Relaxed structures: Cu(001) on N-ended TaN(10−12) (tungsten carbide structure)

The metal film is strained to fit the substrate, and the learned potential PET-MAD placed it. DFT then relaxed the substrate's upper half and the film's two nearest planes, with the rest of the film rigid.

The substrate's slab alone (28 N and 28 Ta atoms), relaxed in r2SCAN+rVV10:
56
Lattice="-2.6294 5.2366 0 -11.7437 -2.6183 0 0 0 26.187" pbc="T T F"
Ta -11.637 -2.566 5.5
Ta -12.951 0.052 5.5
Ta -6.422 0.052 5.5
Ta -7.737 2.67 5.5
N -10.989 -0.6 6.297
N -4.459 -0.6 6.297
N -12.303 2.019 6.297
N -5.774 2.019 6.297
Ta -9.02 0.388 6.587
Ta -2.491 0.388 6.587
Ta -10.335 3.007 6.587
Ta -3.806 3.007 6.587
N -7.06 -0.267 7.479
N -8.375 2.351 7.479
N -1.846 2.351 7.479
N -3.16 4.969 7.479
Ta -10.331 -1.909 7.897
Ta -11.645 0.71 7.897
Ta -5.116 0.71 7.897
Ta -6.431 3.328 7.897
N -9.696 0.049 8.696
N -3.167 0.049 8.696
N -11.011 2.667 8.696
N -4.482 2.667 8.696
Ta -7.755 1.024 9.161
Ta -1.226 1.024 9.161
Ta -9.07 3.642 9.161
Ta -2.541 3.642 9.161
N -11.03 -2.26 10.014
N -12.345 0.359 10.014
N -5.815 0.359 10.014
N -7.13 2.977 10.014
Ta -9.086 -1.283 10.378
Ta -10.401 1.335 10.378
Ta -3.872 1.335 10.378
Ta -5.186 3.953 10.378
N -8.461 0.67 11.141
N -1.932 0.67 11.141
N -9.776 3.288 11.141
N -3.247 3.288 11.141
Ta -11.677 -0.945 11.767
Ta -5.148 -0.945 11.767
Ta -12.991 1.673 11.767
Ta -6.462 1.673 11.767
N -9.754 -1.616 12.373
N -11.068 1.002 12.373
N -4.539 1.002 12.373
N -5.854 3.62 12.373
Ta -7.884 -0.677 12.882
Ta -9.199 1.941 12.882
Ta -2.67 1.941 12.882
Ta -3.985 4.559 12.882
N -7.671 1.069 13.643
N -1.142 1.069 13.643
N -8.985 3.688 13.643
N -2.456 3.688 13.643

The strained film alone (44 Cu atoms), relaxed in r2SCAN+rVV10:
44
Lattice="-2.6294 5.2366 0 -11.7437 -2.6183 0 0 0 26.187" pbc="T T F"
Cu -12.348 -0.664 15.908
Cu -8.907 -0.426 15.908
Cu -5.465 -0.188 15.908
Cu -2.023 0.05 15.908
Cu -10.93 1.24 15.908
Cu -7.488 1.478 15.908
Cu -4.047 1.716 15.908
Cu -12.954 2.907 15.908
Cu -9.512 3.145 15.908
Cu -6.07 3.383 15.908
Cu -2.628 3.621 15.908
Cu -10.627 -0.544 17.671
Cu -7.185 -0.306 17.671
Cu -3.744 -0.068 17.671
Cu -0.302 0.17 17.671
Cu -12.651 1.122 17.671
Cu -9.209 1.36 17.671
Cu -5.767 1.599 17.671
Cu -2.325 1.837 17.671
Cu -11.233 3.027 17.671
Cu -7.791 3.265 17.671
Cu -4.349 3.503 17.671
Cu -12.348 -0.662 19.505
Cu -8.906 -0.424 19.505
Cu -5.465 -0.186 19.505
Cu -2.023 0.052 19.505
Cu -10.93 1.242 19.505
Cu -7.488 1.48 19.505
Cu -4.047 1.718 19.505
Cu -12.954 2.908 19.505
Cu -9.512 3.147 19.505
Cu -6.07 3.385 19.505
Cu -2.628 3.623 19.505
Cu -10.627 -0.543 21.285
Cu -7.186 -0.305 21.285
Cu -3.744 -0.067 21.285
Cu -0.302 0.171 21.285
Cu -12.651 1.123 21.285
Cu -9.209 1.361 21.285
Cu -5.767 1.599 21.285
Cu -2.326 1.837 21.285
Cu -11.233 3.028 21.285
Cu -7.791 3.266 21.285
Cu -4.349 3.504 21.285
